Relaxed structures: BaCoS2O8

In BaCoS2O8, every Ba atom was replaced by Ca or Sr. Each began in the structure of BaCoS2O8, and the atoms and the lattice relaxed within its symmetry.

BaCoS2O8 (C2/m), spin-polarized, relaxed in HSE06 (our DFT code):
{"group": "C2/m", "cell": {"a": 8.364, "b": 5.22, "c": 7.849, "beta": 94.93}, "sites": [["Ba", "2a", 0, 0, 0], ["Co", "2c", 0, 0, 0.5], ["O", "4i", 0.1887, 0.5, 0.1134], ["O", "4i", 0.2371, 0, 0.578], ["O", "8j", 0.0324, 0.2685, 0.3015], ["S", "4i", 0.1329, 0.5, 0.2875]]}

BaCoS2O8 (C2/m), spin-polarized, relaxed in LDA+U (VASP):
{"group": "C2/m", "cell": {"a": 7.963, "b": 5.168, "c": 7.624, "beta": 96.23}, "sites": [["Ba", "2a", 0, 0, 0], ["Co", "2c", 0, 0, 0.5], ["O", "4i", 0.1845, 0.5, 0.1148], ["O", "4i", 0.2452, 0, 0.5612], ["O", "8j", 0.0154, 0.2654, 0.3013], ["S", "4i", 0.1221, 0.5, 0.2919]]}

BaCoS2O8 (C2/m), spin-polarized, relaxed in r2SCAN+rVV10 (our DFT code):
{"group": "C2/m", "cell": {"a": 8.012, "b": 5.246, "c": 7.754, "beta": 96.9}, "sites": [["Ba", "2a", 0, 0, 0], ["Co", "2c", 0, 0, 0.5], ["O", "4i", 0.1831, 0.5, 0.1196], ["O", "4i", 0.2493, 0, 0.5606], ["O", "8j", 0.0125, 0.2688, 0.2997], ["S", "4i", 0.1191, 0.5, 0.2921]]}

BaCoS2O8 (C2/m), spin-polarized, relaxed in HISS (our DFT code):
{"group": "C2/m", "cell": {"a": 8.334, "b": 5.203, "c": 7.808, "beta": 94.83}, "sites": [["Ba", "2a", 0, 0, 0], ["Co", "2c", 0, 0, 0.5], ["O", "4i", 0.1881, 0.5, 0.1135], ["O", "4i", 0.237, 0, 0.5793], ["O", "8j", 0.0329, 0.2694, 0.3021], ["S", "4i", 0.1327, 0.5, 0.2875]]}

CaCoS2O8 (C2/m), spin-polarized, relaxed in r2SCAN+rVV10 (our DFT code):
{"group": "C2/m", "cell": {"a": 7.888, "b": 5.233, "c": 7.023, "beta": 93.27}, "sites": [["Ca", "2a", 0, 0, 0], ["Co", "2c", 0, 0, 0.5], ["O", "4i", 0.2162, 0.5, 0.0888], ["O", "4i", 0.25, 0.5, 0.4404], ["O", "8j", 0.0239, 0.2671, 0.2749], ["S", "4i", 0.1334, 0.5, 0.271]]}

CaCoS2O8 (C2/m), spin-polarized, relaxed in HISS (our DFT code):
{"group": "C2/m", "cell": {"a": 8.07, "b": 5.22, "c": 7.089, "beta": 92.35}, "sites": [["Ca", "2a", 0, 0, 0], ["Co", "2c", 0, 0, 0.5], ["O", "4i", 0.2237, 0.5, 0.091], ["O", "4i", 0.2437, 0, 0.5682], ["O", "8j", 0.0364, 0.2692, 0.2753], ["S", "4i", 0.142, 0.5, 0.2697]]}

SrCoS2O8 (C2/m), spin-polarized, relaxed in PBEsol (our DFT code):
{"group": "C2/m", "cell": {"a": 8.04, "b": 5.22, "c": 7.405, "beta": 94.76}, "sites": [["Co", "2c", 0, 0, 0.5], ["O", "4i", 0.2013, 0.5, 0.1005], ["O", "4i", 0.243, 0, 0.5637], ["O", "8j", 0.0246, 0.2654, 0.2884], ["S", "4i", 0.1314, 0.5, 0.2804], ["Sr", "2a", 0, 0, 0]]}

SrCoS2O8 (C2/m), spin-polarized, relaxed in r2SCAN (our DFT code):
{"group": "C2/m", "cell": {"a": 8.039, "b": 5.221, "c": 7.458, "beta": 94.86}, "sites": [["Co", "2c", 0, 0, 0.5], ["O", "4i", 0.1982, 0.5, 0.1026], ["O", "4i", 0.2459, 0, 0.5663], ["O", "8j", 0.0224, 0.267, 0.2884], ["S", "4i", 0.1287, 0.5, 0.2803], ["Sr", "2a", 0, 0, 0]]}

SrCoS2O8 (C2/m), spin-polarized, relaxed in LDA+U (VASP):
{"group": "C2/m", "cell": {"a": 7.856, "b": 5.158, "c": 7.281, "beta": 94.9}, "sites": [["Co", "2c", 0, 0, 0.5], ["O", "4i", 0.1964, 0.5, 0.0995], ["O", "4i", 0.247, 0, 0.5608], ["O", "8j", 0.0172, 0.2643, 0.2896], ["S", "4i", 0.1258, 0.5, 0.2817], ["Sr", "2a", 0, 0, 0]]}

SrCoS2O8 (C2/m), spin-polarized, relaxed in r2SCAN+rVV10 (our DFT code):
{"group": "C2/m", "cell": {"a": 7.916, "b": 5.218, "c": 7.406, "beta": 95.34}, "sites": [["Co", "2c", 0, 0, 0.5], ["O", "4i", 0.195, 0.5, 0.1029], ["O", "4i", 0.2499, 0.5, 0.4377], ["O", "8j", 0.0157, 0.267, 0.2876], ["S", "4i", 0.1238, 0.5, 0.2809], ["Sr", "2a", 0, 0, 0]]}

SrCoS2O8 (C2/m), spin-polarized, relaxed in HISS (our DFT code):
{"group": "C2/m", "cell": {"a": 8.151, "b": 5.204, "c": 7.447, "beta": 93.84}, "sites": [["Co", "2c", 0, 0, 0.5], ["O", "4i", 0.2029, 0.5, 0.1015], ["O", "4i", 0.2414, 0, 0.5741], ["O", "8j", 0.0316, 0.2689, 0.2888], ["S", "4i", 0.1349, 0.5, 0.2783], ["Sr", "2a", 0, 0, 0]]}

SrCoS2O8 (C2/m), held on the lattice of BaCoS2O8, spin-polarized, relaxed in HSE06 (our DFT code):
{"group": "C2/m", "cell": {"a": 8.364, "b": 5.22, "c": 7.849, "beta": 94.93}, "sites": [["Co", "2c", 0, 0, 0.5], ["O", "4i", 0.2055, 0.5, 0.1076], ["O", "4i", 0.233, 0, 0.5816], ["O", "8j", 0.0411, 0.267, 0.2882], ["S", "4i", 0.1418, 0.5, 0.2775], ["Sr", "2a", 0, 0, 0]]}

SrCoS2O8 (C2/m), held on the lattice of BaCoS2O8, spin-polarized, relaxed in PBEsol (our DFT code):
{"group": "C2/m", "cell": {"a": 8.253, "b": 5.206, "c": 7.697, "beta": 94.26}, "sites": [["Co", "2c", 0, 0, 0.5], ["O", "4i", 0.208, 0.5, 0.1052], ["O", "4i", 0.2344, 0, 0.5729], ["O", "8j", 0.0374, 0.2637, 0.2895], ["S", "4i", 0.1408, 0.5, 0.2799], ["Sr", "2a", 0, 0, 0]]}

SrCoS2O8 (C2/m), held on the lattice of BaCoS2O8, spin-polarized, relaxed in r2SCAN (our DFT code):
{"group": "C2/m", "cell": {"a": 8.175, "b": 5.237, "c": 7.819, "beta": 96.11}, "sites": [["Co", "2c", 0, 0, 0.5], ["O", "4i", 0.1996, 0.5, 0.1093], ["O", "4i", 0.2389, 0, 0.574], ["O", "8j", 0.0304, 0.2662, 0.2877], ["S", "4i", 0.1338, 0.5, 0.2794], ["Sr", "2a", 0, 0, 0]]}

SrCoS2O8 (C2/m), held on the lattice of BaCoS2O8, spin-polarized, relaxed in r2SCAN+rVV10 (our DFT code):
{"group": "C2/m", "cell": {"a": 8.013, "b": 5.246, "c": 7.755, "beta": 96.88}, "sites": [["Co", "2c", 0, 0, 0.5], ["O", "4i", 0.1953, 0.5, 0.1098], ["O", "4i", 0.2444, 0, 0.5688], ["O", "8j", 0.0217, 0.2664, 0.2864], ["S", "4i", 0.1271, 0.5, 0.2799], ["Sr", "2a", 0, 0, 0]]}

SrCoS2O8 (C2/m), held on the lattice of BaCoS2O8, spin-polarized, relaxed in HISS (our DFT code):
{"group": "C2/m", "cell": {"a": 8.335, "b": 5.203, "c": 7.808, "beta": 94.83}, "sites": [["Co", "2c", 0, 0, 0.5], ["O", "4i", 0.205, 0.5, 0.108], ["O", "4i", 0.2332, 0, 0.5826], ["O", "8j", 0.0412, 0.2679, 0.2888], ["S", "4i", 0.1414, 0.5, 0.2777], ["Sr", "2a", 0, 0, 0]]}
